Relaxed structures: R-3m CuCrO2(01-12) on I-42d CuGaSe2(101)

1 cell of CuCrO2(01-12) on 1 of CuGaSe2(101), with [2-1-10] along [010]; the film is strained by +3.4% and −4.6% in the plane and +0.2% along its normal. The learned potential PET-MAD placed the film on the substrate, for up to three pairs of terminations. DFT then relaxed up to 6 Å on each side of the interface, with the rest of the substrate held and the rest of the film rigid, and the same atoms of each slab alone.

The interface (16 Cr, 26 Cu, 10 Ga, 32 O and 20 Se atoms), relaxed in r2SCAN+rVV10:
104
Lattice="5.5943 0 0 2.7971 6.1885 0 0 0 57.6" pbc="T T F"
Se 3.815 1.667 7.013
Cu 5.514 0.382 7.703
Cu 5.272 2.949 8.299
Se 4.3 5.226 8.596
Ga 2.882 1.01 9.104
Se 1.42 2.841 9.849
Ga 2.802 4.752 10.446
Se 4.192 0.419 11.084
Cu 5.589 2.265 11.688
Se 4.217 4.126 12.311
Cu 5.594 5.989 12.935
Se 1.399 1.654 13.54
Ga 2.797 3.527 14.183
Se 6.971 5.39 14.807
Ga 5.594 1.065 15.43
Se 4.196 2.938 16.073
Cu 5.594 4.791 16.678
Se 1.42 0.466 17.302
Cu 2.797 2.329 17.925
Se 6.993 4.183 18.53
Ga 2.797 6.055 19.173
Se 4.174 1.73 19.797
Ga 5.594 3.593 20.421
Se 4.196 5.466 21.064
Cu 2.797 1.131 21.668
Se 1.42 2.994 22.292
Cu 2.797 4.858 22.916
Se 4.196 0.523 23.52
Ga 5.594 2.396 24.163
Se 4.174 4.259 24.787
Ga 5.594 6.122 25.411
Se 1.408 1.798 26.068
Cu 2.848 3.628 26.704
Se 7.019 5.506 27.246
Cu 5.688 1.106 27.952
Se 4.259 2.948 28.543
Ga 5.508 4.953 29.059
Se 1.343 0.539 29.932
Ga 2.692 2.453 30.342
Se 7.26 4.605 30.652
O 3.006 2.346 32.286
O 5.752 2.337 32.561
Cr 7.13 3.626 32.937
Cu 2.974 0.571 33.002
Cr 4.4 3.557 33.012
Cu 5.778 0.567 33.063
O 2.981 4.914 33.447
O 5.75 4.927 33.471
O 1.545 3.174 34.883
O 4.315 3.172 34.888
Cu 4.325 1.363 35.347
Cu 1.542 1.374 35.363
Cr 2.926 4.481 35.379
Cr 5.734 4.475 35.39
O 4.335 5.774 35.89
O 7.124 5.774 35.89
O 2.895 4.025 37.313
O 5.692 4.023 37.316
Cu 2.893 2.233 37.82
Cu 5.69 2.233 37.82
Cr 4.293 5.327 37.819
Cr 7.09 5.327 37.819
O 2.895 0.427 38.337
O 5.692 0.427 38.337
O 4.255 4.803 39.757
O 7.052 4.803 39.757
Cu 1.458 2.997 40.276
Cu 4.255 2.997 40.276
Cr 2.858 6.092 40.275
Cr 5.655 6.092 40.275
O 1.46 1.192 40.793
O 4.257 1.192 40.793
O 2.82 5.568 42.213
O 5.617 5.568 42.213
Cr 1.423 0.668 42.731
Cr 4.22 0.668 42.731
Cu 2.82 3.762 42.732
Cu 5.617 3.762 42.732
O 2.822 1.956 43.249
O 5.62 1.956 43.249
O 1.385 0.144 44.67
O 4.182 0.144 44.67
Cr 2.785 1.433 45.187
Cr 5.582 1.433 45.187
Cu 4.183 4.527 45.188
Cu 6.98 4.527 45.188
O 1.388 2.721 45.705
O 4.185 2.721 45.705
O 2.787 1.003 47.158
O 5.584 1.003 47.158
Cu 2.789 5.38 47.6
Cu 5.584 5.38 47.602
Cr 1.388 2.268 47.657
Cr 4.185 2.268 47.657
O 2.787 3.565 48.061
O 5.585 3.565 48.062
O 1.389 1.945 49.694
O 4.186 1.945 49.694
Cu 1.392 0.072 50.038
Cu 4.184 0.071 50.038
Cr 2.787 3.349 49.996
Cr 5.584 3.348 49.996
O 4.186 4.451 50.547
O 6.982 4.451 50.547

The strained slab of R-3m CuCrO2(01-12) alone (16 Cr, 16 Cu and 32 O atoms), relaxed in r2SCAN+rVV10:
64
Lattice="5.5943 0 0 2.7971 6.1885 0 0 0 32" pbc="T T F"
O 2.973 2.235 7.026
O 5.77 2.235 7.026
Cu 2.968 0.467 7.53
Cu 5.765 0.467 7.53
Cr 1.576 3.417 7.524
Cr 4.373 3.417 7.524
O 2.975 4.814 7.885
O 5.772 4.814 7.884
O 1.549 3.15 9.422
O 4.346 3.15 9.422
Cu 1.551 1.346 9.878
Cu 4.348 1.346 9.878
Cr 2.95 4.465 9.86
Cr 5.747 4.462 9.862
O 4.352 5.751 10.376
O 7.149 5.751 10.376
O 2.942 4.012 11.797
O 5.739 4.012 11.797
Cu 2.944 2.216 12.311
Cu 5.742 2.216 12.311
Cr 4.344 5.311 12.309
Cr 7.141 5.311 12.309
O 2.947 0.41 12.828
O 5.744 0.41 12.828
O 4.307 4.787 14.248
O 7.104 4.787 14.248
Cu 1.51 2.981 14.767
Cu 4.307 2.981 14.767
Cr 2.909 6.075 14.766
Cr 5.706 6.075 14.766
O 1.512 1.175 15.284
O 4.309 1.175 15.284
O 2.872 5.552 16.704
O 5.669 5.552 16.704
Cr 1.474 0.652 17.222
Cr 4.272 0.652 17.222
Cu 2.872 3.746 17.223
Cu 5.669 3.746 17.223
O 2.874 1.94 17.74
O 5.671 1.94 17.74
O 1.437 0.128 19.16
O 4.234 0.128 19.16
Cr 2.837 1.416 19.678
Cr 5.634 1.416 19.678
Cu 4.234 4.511 19.679
Cu 7.031 4.511 19.679
O 1.439 2.705 20.196
O 4.236 2.705 20.196
O 2.839 0.986 21.649
O 5.635 0.986 21.649
Cr 1.439 2.252 22.148
Cr 4.237 2.252 22.148
Cu 2.84 5.363 22.09
Cu 5.636 5.364 22.093
O 2.838 3.549 22.552
O 5.636 3.549 22.553
O 1.441 1.929 24.185
O 4.237 1.928 24.185
Cu 1.443 0.055 24.529
Cu 4.235 0.055 24.529
Cr 2.839 3.333 24.487
Cr 5.636 3.332 24.487
O 4.237 4.435 25.038
O 7.034 4.435 25.038

The interface (16 Cr, 26 Cu, 10 Ga, 32 O and 20 Se atoms), relaxed in r2SCAN+rVV10:
104
Lattice="5.5943 0 0 2.7971 6.1885 0 0 0 57.6" pbc="T T F"
Se 4.212 5.305 6.925
Se 6.908 2.914 7.936
Ga 2.404 0.838 8.113
Ga 2.785 4.657 8.709
Se 4.281 0.423 9.489
Cu 5.707 2.336 9.929
Se 4.198 4.105 10.626
Cu 5.562 5.978 11.242
Se 1.393 1.666 11.86
Ga 2.797 3.527 12.501
Se 6.971 5.39 13.125
Ga 5.594 1.065 13.749
Se 4.196 2.938 14.392
Cu 5.594 4.791 14.996
Se 1.42 0.466 15.62
Cu 2.797 2.329 16.244
Se 6.993 4.183 16.848
Ga 2.797 6.055 17.491
Se 4.174 1.73 18.115
Ga 5.594 3.593 18.739
Se 4.196 5.466 19.382
Cu 2.797 1.131 19.986
Se 1.42 2.994 20.61
Cu 2.797 4.858 21.234
Se 4.196 0.523 21.838
Ga 5.594 2.396 22.482
Se 4.174 4.259 23.105
Ga 5.594 6.122 23.729
Se 1.399 1.806 24.372
Cu 2.797 3.66 24.977
Se 7.014 5.523 25.601
Cu 5.604 1.191 26.235
Se 4.18 3.024 26.829
Ga 5.612 4.856 27.457
Se 1.432 0.564 28.066
Ga 2.857 2.394 28.778
Se 7.004 4.293 29.358
Cu 5.316 0.178 29.571
Se 4.095 1.783 30.728
Cu 5.36 3.776 30.938
O 5.216 4.971 32.55
O 2.411 4.985 32.587
Cr 3.816 0.067 33.017
Cu 2.38 3.209 33.111
Cr 3.797 6.157 33.103
Cu 5.252 3.217 33.298
O 2.393 1.366 33.53
O 5.229 1.349 33.569
O 6.636 5.806 34.94
O 3.854 5.799 34.99
Cu 6.639 4.001 35.439
Cr 2.449 0.924 35.46
Cr 5.239 0.906 35.477
Cu 3.85 3.994 35.458
O 1.045 2.213 35.984
O 3.845 2.211 35.98
O 2.483 0.459 37.394
O 5.277 0.456 37.407
Cr 1.084 1.762 37.906
Cr 3.881 1.762 37.906
Cu 2.484 4.856 37.907
Cu 5.281 4.856 37.907
O 2.482 3.05 38.424
O 5.279 3.05 38.424
O 1.122 1.238 39.845
O 3.919 1.238 39.845
Cr 2.519 2.526 40.362
Cr 5.316 2.526 40.362
Cu 3.919 5.62 40.364
Cu 6.716 5.62 40.364
O 3.917 3.815 40.881
O 6.714 3.815 40.881
O 2.557 2.003 42.301
O 5.354 2.003 42.301
Cu 2.557 0.197 42.82
Cu 5.354 0.197 42.82
Cr 3.954 3.291 42.819
Cr 6.751 3.291 42.819
O 2.555 4.579 43.337
O 5.352 4.579 43.337
O 3.992 2.767 44.757
O 6.789 2.767 44.757
Cu 1.195 0.962 45.276
Cu 3.992 0.962 45.276
Cr 2.592 4.056 45.275
Cr 5.389 4.056 45.275
O 3.99 5.344 45.793
O 6.787 5.344 45.793
O 2.59 3.626 47.246
O 5.387 3.626 47.246
Cu 2.59 1.815 47.69
Cu 5.386 1.814 47.687
Cr 3.989 4.891 47.745
Cr 6.786 4.891 47.745
O 2.59 0 48.15
O 5.387 0 48.149
O 3.988 4.568 49.782
O 6.785 4.568 49.782
Cu 3.985 2.695 50.126
Cu 6.788 2.695 50.126
Cr 5.387 5.971 50.084
Cr 8.184 5.973 50.083
O 1.192 0.886 50.635
O 3.988 0.886 50.635
